Relaxed structures from a DFT study of Mo(N(CH3)2) adsorbed on Si-terminated Mo3Si(110)

They can include metastable forms and reference structures, such as a clean host or a free molecule. Learned potentials proposed many of the starting structures, and made any amorphous part.

A slab (C2H6Mo49NSi24), relaxed in rev-vdW-DF2 with the first 32 atoms held:
82
Lattice="11.9807 0 0 -3.9936 11.2955 0 0 0 25" pbc="T T F"
Si 5.99 0 6
Si 9.984 1.412 6
Si 1.997 2.824 6
Si 5.99 4.236 6
Si -1.997 5.648 6
Si 1.997 7.06 6
Si 5.99 8.472 6
Si -1.997 9.884 6
Mo 0.499 0.706 6.865
Mo 3.494 0.706 6.865
Mo -0.499 3.53 6.865
Mo 8.486 3.53 6.865
Mo 4.493 6.354 6.865
Mo 7.488 6.354 6.865
Mo 0.499 9.178 6.865
Mo 3.494 9.178 6.865
Mo 7.987 0.706 7.729
Mo 5.99 2.118 7.729
Mo 3.994 3.53 7.729
Mo 1.997 4.942 7.729
Mo 0 6.354 7.729
Mo -1.997 7.766 7.729
Mo 7.987 9.178 7.729
Mo 5.99 10.589 7.729
Mo 1.498 2.118 8.594
Mo 10.483 2.118 8.594
Mo 6.489 4.942 8.594
Mo 9.485 4.942 8.594
Mo 2.496 7.766 8.594
Mo 5.491 7.766 8.594
Mo -1.498 10.589 8.594
Mo 1.498 10.589 8.594
Si 11.974 0.011 9.443
Si 3.991 1.409 9.442
Si 7.992 2.82 9.419
Si -0.019 4.224 9.439
Si 3.988 5.651 9.419
Si 7.978 7.046 9.445
Si 0.013 8.47 9.443
Si 3.989 9.861 9.439
Mo 9.42 0.608 10.316
Mo 6.56 0.779 10.325
Mo 2.542 3.62 10.325
Mo 1.426 6.26 10.316
Mo -2.519 9.145 10.261
Mo 5.432 3.445 10.353
Mo -1.484 6.438 10.368
Mo 6.564 9.218 10.368
Mo 7.98 4.883 11.095
Mo 5.936 6.327 11.094
Mo 2.009 0.726 11.16
Mo 0.004 2.112 11.164
Mo 9.976 3.499 11.152
Mo 3.967 7.748 11.152
Mo 1.989 9.179 11.164
Mo 0.015 10.608 11.16
Mo 4.455 2.064 12.119
Mo 7.546 2.175 12.101
Mo 0.404 4.883 12.114
Mo 3.529 5.015 12.101
Mo 8.41 7.658 12.083
Mo -0.473 7.85 12.087
Mo 4.469 10.48 12.114
Mo 7.559 10.643 12.086
Si 6.057 0.06 12.698
Si 9.941 1.317 12.689
Si 2.032 2.906 12.698
Si 5.995 4.242 12.749
Si 1.922 6.988 12.689
Si -2.038 9.825 12.686
Si 9.923 5.662 12.776
Si 6.024 8.417 12.778
Mo 7.381 6.207 13.673
H 8.903 8.209 15.488
N 7.642 6.526 15.59
H 6.405 4.866 16.029
C 8.428 7.563 16.237
C 6.993 5.638 16.548
H 9.215 7.112 16.87
H 7.785 8.184 16.889
H 7.745 5.134 17.183
H 6.313 6.208 17.208

A slab (C2H6Mo49NSi24), relaxed in rev-vdW-DF2 with the first 32 atoms held:
82
Lattice="11.9807 0 0 -3.9936 11.2955 0 0 0 25" pbc="T T F"
Si 5.99 0 6
Si 9.984 1.412 6
Si 1.997 2.824 6
Si 5.99 4.236 6
Si -1.997 5.648 6
Si 1.997 7.06 6
Si 5.99 8.472 6
Si -1.997 9.884 6
Mo 0.499 0.706 6.865
Mo 3.494 0.706 6.865
Mo -0.499 3.53 6.865
Mo 8.486 3.53 6.865
Mo 4.493 6.354 6.865
Mo 7.488 6.354 6.865
Mo 0.499 9.178 6.865
Mo 3.494 9.178 6.865
Mo 7.987 0.706 7.729
Mo 5.99 2.118 7.729
Mo 3.994 3.53 7.729
Mo 1.997 4.942 7.729
Mo 0 6.354 7.729
Mo -1.997 7.766 7.729
Mo 7.987 9.178 7.729
Mo 5.99 10.589 7.729
Mo 1.498 2.118 8.594
Mo 10.483 2.118 8.594
Mo 6.489 4.942 8.594
Mo 9.485 4.942 8.594
Mo 2.496 7.766 8.594
Mo 5.491 7.766 8.594
Mo -1.498 10.589 8.594
Mo 1.498 10.589 8.594
Si 0.002 0.001 9.445
Si 4 1.399 9.446
Si 7.995 2.845 9.44
Si -0.014 4.241 9.442
Si 4.005 5.672 9.441
Si 7.982 7.05 9.434
Si 0.017 8.485 9.439
Si 3.99 9.885 9.419
Mo 9.421 0.625 10.325
Mo 6.555 0.806 10.313
Mo 2.52 3.561 10.251
Mo -1.433 6.446 10.31
Mo -2.546 9.089 10.327
Mo 5.422 3.487 10.353
Mo 1.475 6.277 10.369
Mo 6.546 9.253 10.356
Mo 6.02 6.364 11.137
Mo 3.994 7.834 11.102
Mo 2.007 9.217 11.149
Mo 1.989 0.687 11.162
Mo -0.011 2.106 11.159
Mo 9.984 3.524 11.16
Mo 7.994 4.952 11.169
Mo -0.004 10.599 11.164
Mo 4.457 2.107 12.098
Mo 7.519 2.209 12.109
Mo 0.477 4.86 12.08
Mo 3.567 5.034 12.053
Mo 8.461 7.698 12.104
Mo -0.399 7.825 12.109
Mo 4.436 10.531 12.108
Mo 7.536 10.654 12.122
Si 6.03 0.097 12.689
Si 9.926 1.35 12.696
Si 2.046 2.882 12.683
Si -1.911 5.717 12.676
Si -2.029 9.801 12.7
Si 2.053 7.062 12.814
Si 6.009 8.5 12.761
Si 6.007 4.245 12.854
Mo 4.564 6.511 13.548
H 7.745 6.083 14.429
N 5.903 5.052 14.572
H 4.21 3.888 15.118
C 7.163 5.529 15.177
H 7.768 4.676 15.535
C 5.141 4.263 15.566
H 5.734 3.396 15.907
H 6.949 6.194 16.03
H 4.9 4.887 16.442

A slab (C2H6Mo49NSi24), relaxed in rev-vdW-DF2 with the first 32 atoms held:
82
Lattice="11.9807 0 0 -3.9936 11.2955 0 0 0 25" pbc="T T F"
Si 5.99 0 6
Si 9.984 1.412 6
Si 1.997 2.824 6
Si 5.99 4.236 6
Si -1.997 5.648 6
Si 1.997 7.06 6
Si 5.99 8.472 6
Si -1.997 9.884 6
Mo 0.499 0.706 6.865
Mo 3.494 0.706 6.865
Mo -0.499 3.53 6.865
Mo 8.486 3.53 6.865
Mo 4.493 6.354 6.865
Mo 7.488 6.354 6.865
Mo 0.499 9.178 6.865
Mo 3.494 9.178 6.865
Mo 7.987 0.706 7.729
Mo 5.99 2.118 7.729
Mo 3.994 3.53 7.729
Mo 1.997 4.942 7.729
Mo 0 6.354 7.729
Mo -1.997 7.766 7.729
Mo 7.987 9.178 7.729
Mo 5.99 10.589 7.729
Mo 1.498 2.118 8.594
Mo 10.483 2.118 8.594
Mo 6.489 4.942 8.594
Mo 9.485 4.942 8.594
Mo 2.496 7.766 8.594
Mo 5.491 7.766 8.594
Mo -1.498 10.589 8.594
Mo 1.498 10.589 8.594
Si 0.015 0.014 9.439
Si 3.99 1.412 9.42
Si 7.988 2.824 9.445
Si 0.005 4.222 9.446
Si 4.002 5.668 9.44
Si 7.972 7.063 9.442
Si 0.01 8.498 9.443
Si 3.99 9.875 9.431
Mo -1.474 6.383 10.249
Mo 9.434 0.619 10.327
Mo 5.426 3.45 10.326
Mo 2.559 3.632 10.315
Mo 6.553 9.268 10.311
Mo 6.545 0.781 10.358
Mo 1.432 6.31 10.352
Mo -2.522 9.104 10.365
Mo 2.005 0.747 11.148
Mo 2.034 9.188 11.128
Mo 0.001 10.659 11.118
Mo -0.005 2.127 11.164
Mo 9.975 3.512 11.165
Mo 7.976 4.928 11.16
Mo 5.988 6.346 11.161
Mo 3.999 7.774 11.17
Mo -0.426 7.854 12.04
Mo 4.435 2.062 12.107
Mo 7.535 2.178 12.125
Mo 0.464 4.935 12.104
Mo 3.525 5.033 12.115
Mo 8.462 7.683 12.073
Mo 4.47 10.52 12.099
Mo 7.587 10.649 12.11
Si 9.953 1.329 12.7
Si 2.035 2.921 12.69
Si 5.935 4.175 12.696
Si -1.945 5.714 12.685
Si 6.077 8.54 12.675
Si 6.008 0.021 12.761
Si -1.954 9.881 12.815
Si 2.003 7.059 12.857
Mo 0.565 9.33 13.551
N 1.93 7.944 14.544
H 3.906 8.656 14.48
C 3.178 8.321 15.23
H 0.503 6.533 15.303
H -0.093 8.198 15.284
C 0.845 7.569 15.455
H 3.601 7.455 15.77
H 2.998 9.142 15.942
H 1.13 7.741 16.502

A slab (C2H6Mo49NSi24), relaxed in rev-vdW-DF2 with the first 32 atoms held:
82
Lattice="11.9807 0 0 -3.9936 11.2955 0 0 0 25" pbc="T T F"
Si 5.99 0 6
Si 9.984 1.412 6
Si 1.997 2.824 6
Si 5.99 4.236 6
Si -1.997 5.648 6
Si 1.997 7.06 6
Si 5.99 8.472 6
Si -1.997 9.884 6
Mo 0.499 0.706 6.865
Mo 3.494 0.706 6.865
Mo -0.499 3.53 6.865
Mo 8.486 3.53 6.865
Mo 4.493 6.354 6.865
Mo 7.488 6.354 6.865
Mo 0.499 9.178 6.865
Mo 3.494 9.178 6.865
Mo 7.987 0.706 7.729
Mo 5.99 2.118 7.729
Mo 3.994 3.53 7.729
Mo 1.997 4.942 7.729
Mo 0 6.354 7.729
Mo -1.997 7.766 7.729
Mo 7.987 9.178 7.729
Mo 5.99 10.589 7.729
Mo 1.498 2.118 8.594
Mo 10.483 2.118 8.594
Mo 6.489 4.942 8.594
Mo 9.485 4.942 8.594
Mo 2.496 7.766 8.594
Mo 5.491 7.766 8.594
Mo -1.498 10.589 8.594
Mo 1.498 10.589 8.594
Si 11.976 0.003 9.419
Si 3.984 1.399 9.445
Si 8 2.822 9.443
Si -0.005 4.214 9.439
Si 3.987 5.659 9.443
Si 7.985 7.056 9.442
Si 0.004 8.468 9.419
Si 3.974 9.872 9.439
Mo 9.413 0.612 10.316
Mo 5.468 3.498 10.261
Mo 1.433 6.255 10.316
Mo -1.427 6.427 10.325
Mo 6.535 9.268 10.325
Mo 6.503 0.79 10.368
Mo 2.571 3.57 10.368
Mo -2.556 9.093 10.353
Mo 1.943 0.68 11.094
Mo -0.007 10.53 11.094
Mo -0.026 2.1 11.152
Mo 9.977 3.531 11.164
Mo 8.002 4.96 11.16
Mo 6.002 6.374 11.16
Mo 3.997 7.759 11.164
Mo 1.989 9.147 11.152
Mo 4.417 2.01 12.083
Mo 7.514 2.202 12.086
Mo 0.475 4.833 12.114
Mo 3.565 4.995 12.086
Mo 8.448 7.712 12.119
Mo -0.441 7.823 12.101
Mo 4.397 10.53 12.114
Mo 7.523 10.663 12.101
Si 9.909 1.34 12.689
Si 5.949 4.177 12.685
Si -1.931 5.708 12.698
Si 1.954 6.965 12.689
Si 6.025 8.554 12.698
Si -1.992 9.89 12.749
Si 5.928 0.014 12.777
Si 2.03 2.771 12.776
Mo 3.387 0.559 13.673
H 4.836 2.614 15.489
N 3.612 0.905 15.591
H -1.592 10.52 16.03
C 4.358 1.97 16.237
C 2.959 0.019 16.548
H 5.14 1.548 16.897
H 3.687 2.588 16.863
H 2.25 0.584 17.181
H -0.287 10.839 17.21
